Relaxed structures from a DFT study of Sn on Zn's site next to a vacancy of Zn in ZnO (P63mc)

They can include metastable forms, forms that only their symmetry keeps from distorting, and reference structures, such as a clean host or a free molecule. Many lattices were held, and may come from another functional. Learned potentials proposed many of the starting structures, and made any amorphous part.

A supercell with the defect (70 O, 1 Sn and 68 Zn atoms, charge +1, net moment 1 μB), relaxed in HSE06:
139
Lattice="0 11.2078 -5.2115 8.0885 -8.4059 -5.2115 -8.0885 -8.4059 -5.2115" pbc="T T T"
O -0.005 -9.342 -13.664
O 0.005 -3.752 -13.667
Zn 0.022 -7.461 -13.11
Zn 1.618 -4.704 -13.094
Zn -1.615 -4.672 -13.014
Zn -3.253 -1.853 -13.031
Zn 0.015 -1.89 -13.009
Zn 3.219 -1.866 -13.007
O 0.001 -13.054 -11.056
O 1.612 -10.267 -11.064
O 0.021 -7.47 -11.13
O 1.615 -4.697 -11.117
O -1.621 -10.268 -11.048
O -3.224 -7.474 -11.037
O -1.591 -4.686 -11.041
O -3.178 -1.895 -11.04
O 0.025 -1.882 -11.038
O 3.218 -1.872 -11.037
O -1.56 0.91 -11.024
O 1.625 0.925 -11.049
O 4.823 0.922 -11.042
O -4.734 0.895 -10.923
Sn -6.41 1.834 -10.921
Zn -4.808 -1.014 -10.463
Zn -0.069 -14.884 -10.409
Zn -1.634 -12.138 -10.421
Zn 1.614 -12.12 -10.416
Zn 0.003 -9.326 -10.448
Zn -1.585 -6.552 -10.444
Zn 1.622 -6.547 -10.44
Zn -3.212 -3.757 -10.429
Zn 0.025 -3.745 -10.414
Zn 3.21 -3.743 -10.43
Zn -1.583 -0.966 -10.378
Zn 1.616 -0.93 -10.381
Zn 4.822 -0.945 -10.393
Zn -3.128 1.884 -10.41
Zn 0.044 1.868 -10.371
Zn 3.213 1.869 -10.382
Zn 6.382 1.896 -10.41
O -6.482 1.871 -8.778
O -0.007 -9.336 -8.461
O 3.204 -9.325 -8.475
O -3.001 -9.213 -8.502
O -1.602 -6.54 -8.454
O 1.608 -6.541 -8.469
O 4.813 -6.532 -8.471
O -6.482 -3.728 -8.457
O 3.217 -3.721 -8.452
O 6.443 -3.711 -8.451
O -4.85 -0.954 -8.469
O 6.47 1.864 -8.454
O -1.593 -12.167 -8.445
O 1.613 -12.142 -8.443
O -4.841 -6.495 -8.446
O -3.221 -3.735 -8.448
O 0.014 -3.716 -8.428
O -1.587 -0.948 -8.399
O 1.613 -0.928 -8.402
O 4.827 -0.932 -8.41
O 0.023 1.85 -8.394
O -3.214 1.874 -8.441
O 3.215 1.86 -8.399
O 4.876 4.645 -8.446
O -4.853 4.667 -8.441
O -1.628 4.655 -8.446
O 1.6 4.657 -8.435
Zn -4.861 0.931 -7.939
Zn -1.529 -10.358 -7.766
Zn 1.615 -10.275 -7.816
Zn 4.786 -10.281 -7.814
Zn 0.013 -7.477 -7.802
Zn 3.219 -7.472 -7.807
Zn -3.238 -7.365 -7.785
Zn -1.6 -4.657 -7.827
Zn 1.623 -4.678 -7.814
Zn 4.83 -4.666 -7.832
Zn -4.853 -4.612 -7.823
Zn -6.466 -1.863 -7.827
Zn -3.23 -1.865 -7.824
Zn 3.208 -1.876 -7.767
Zn 6.457 -1.857 -7.817
Zn -1.61 0.926 -7.803
Zn 4.848 0.942 -7.811
Zn -3.236 3.73 -7.802
Zn -0.001 3.736 -7.813
Zn 3.235 3.759 -7.828
Zn -1.653 6.513 -7.814
Zn 1.653 6.567 -7.835
Zn 0.028 -1.867 -7.723
Zn 1.623 0.91 -7.713
O 6.473 -7.474 -5.853
O 1.618 -4.679 -5.851
O 4.86 -4.668 -5.864
O -4.881 0.94 -5.946
O -3.236 -7.466 -5.835
O 0.006 -7.485 -5.829
O 3.236 -7.482 -5.831
O -6.457 -7.396 -5.846
O -1.624 -4.671 -5.846
O -4.855 -4.643 -5.846
O -3.241 -1.861 -5.846
O 3.202 -1.855 -5.768
O -1.636 0.937 -5.828
O -3.257 3.732 -5.835
O -0.01 3.741 -5.834
O 3.241 3.741 -5.84
O -1.657 6.529 -5.835
O 1.612 6.545 -5.837
O -0.058 9.297 -5.846
O 0.046 -1.85 -5.709
O 1.619 0.878 -5.698
Zn 4.833 -0.951 -5.28
Zn -4.788 -6.461 -5.176
Zn -1.592 -6.53 -5.204
Zn 1.626 -6.53 -5.192
Zn 4.838 -6.516 -5.203
Zn 0.01 -3.769 -5.214
Zn -3.228 -3.716 -5.209
Zn -4.862 -0.91 -5.247
Zn -1.635 -0.926 -5.219
Zn -3.277 1.857 -5.241
Zn -0.027 1.877 -5.223
Zn 3.252 1.885 -5.228
Zn -1.641 4.653 -5.211
Zn 1.617 4.666 -5.228
Zn -0.028 7.371 -5.198
Zn 3.239 -3.748 -5.142
Zn 1.658 -0.97 -4.944
O 3.25 -3.851 -3.251
O -0.033 -3.776 -3.231
O -3.256 -3.74 -3.231
O -1.699 -0.92 -3.234
O -0.068 1.929 -3.239
O 1.501 -0.856 -2.765
Zn -0.138 -1.928 -2.717
Zn 1.58 1.093 -2.714
Zn -1.662 0.951 -2.625
Zn -0.029 3.793 -2.61
